Relaxed surfaces of BiSr3C4O12Rb4SF3 (Pmm2)

Miller indices refer to the conventional cell with roughly a = 5.3 Å, b = 5.0 Å, c = 18.3 Å. A slab's termination, or an adsorbate's site, needn't be the most stable one. Unless it was free, the lattice is the bulk crystal's, which may come from another functional.

A (010) slab (3 Bi, 12 C, 9 F, 36 O, 12 Rb, 3 S and 9 Sr atoms), relaxed in r2SCAN+rVV10 with the first 28 atoms held:
84
Lattice="5.2133 0 0 0 18.1499 0 0 0 28.4775" pbc="T T F"
O 1.117 2.388 12.981
O 4.096 2.388 12.981
C 0 3.028 12.981
O 0 4.319 12.981
Sr 2.607 4.562 12.981
O 1.49 6.919 12.981
O 3.723 6.919 12.981
C 2.607 7.564 12.981
O 2.607 8.853 12.981
Sr 0 9.067 12.981
O 1.118 11.438 12.981
O 4.096 11.438 12.981
C 0 12.078 12.981
O 0 13.369 12.981
Sr 2.607 13.604 12.981
O 1.49 16.007 12.981
O 3.723 16.007 12.981
C 2.607 16.651 12.981
O 2.607 17.939 12.981
Bi 0 18.126 12.981
Rb 2.607 1.669 15.497
F 2.607 4.631 15.497
Rb 0 6.06 15.497
F 0 9.072 15.497
Rb 2.607 10.559 15.497
F 2.607 13.492 15.497
Rb 0 14.842 15.497
S 0 17.916 15.497
O 2.607 17.919 7.671
Bi 0 18.109 7.677
C 2.607 16.639 7.8
O 1.114 2.3 7.898
O 4.099 2.3 7.898
O 1.489 15.999 7.86
O 3.724 15.999 7.86
C 0 2.925 8.057
Sr 2.607 4.492 8.184
O 1.49 6.859 8.204
O 3.723 6.859 8.204
C 2.607 7.501 8.243
Sr 0 9.038 8.239
O 1.117 11.429 8.236
O 4.097 11.429 8.236
C 0 12.07 8.239
O 0 13.36 8.231
Sr 2.607 13.599 8.167
O 2.607 8.789 8.309
O 0 4.177 8.368
S 0 18.108 10.089
Rb 2.607 1.67 10.456
F 2.607 4.565 10.548
F 2.607 13.621 10.539
Rb 0 15.004 10.526
Rb 0 6.027 10.582
F 0 9.063 10.574
Rb 2.607 10.575 10.591
O 0 4.221 17.835
Sr 2.607 4.503 17.921
O 1.491 6.878 17.859
O 3.723 6.878 17.859
C 2.607 7.52 17.858
O 2.607 8.809 17.857
Sr 0 9.043 17.891
O 1.116 11.42 17.876
O 4.097 11.42 17.876
C 0 12.06 17.895
O 0 13.351 17.932
Sr 2.607 13.588 17.966
C 0 2.949 18.059
O 1.115 2.317 18.173
O 4.098 2.317 18.173
O 1.49 15.982 18.265
O 3.723 15.982 18.265
C 2.607 16.628 18.31
O 2.607 17.91 18.395
Bi 0 18.075 18.479
Rb 0 6.084 20.226
F 0 9.026 20.238
Rb 2.607 10.481 20.232
F 2.607 4.756 20.257
F 2.607 13.299 20.288
Rb 0 14.732 20.51
Rb 2.607 1.867 20.638
S 0 18.055 20.935
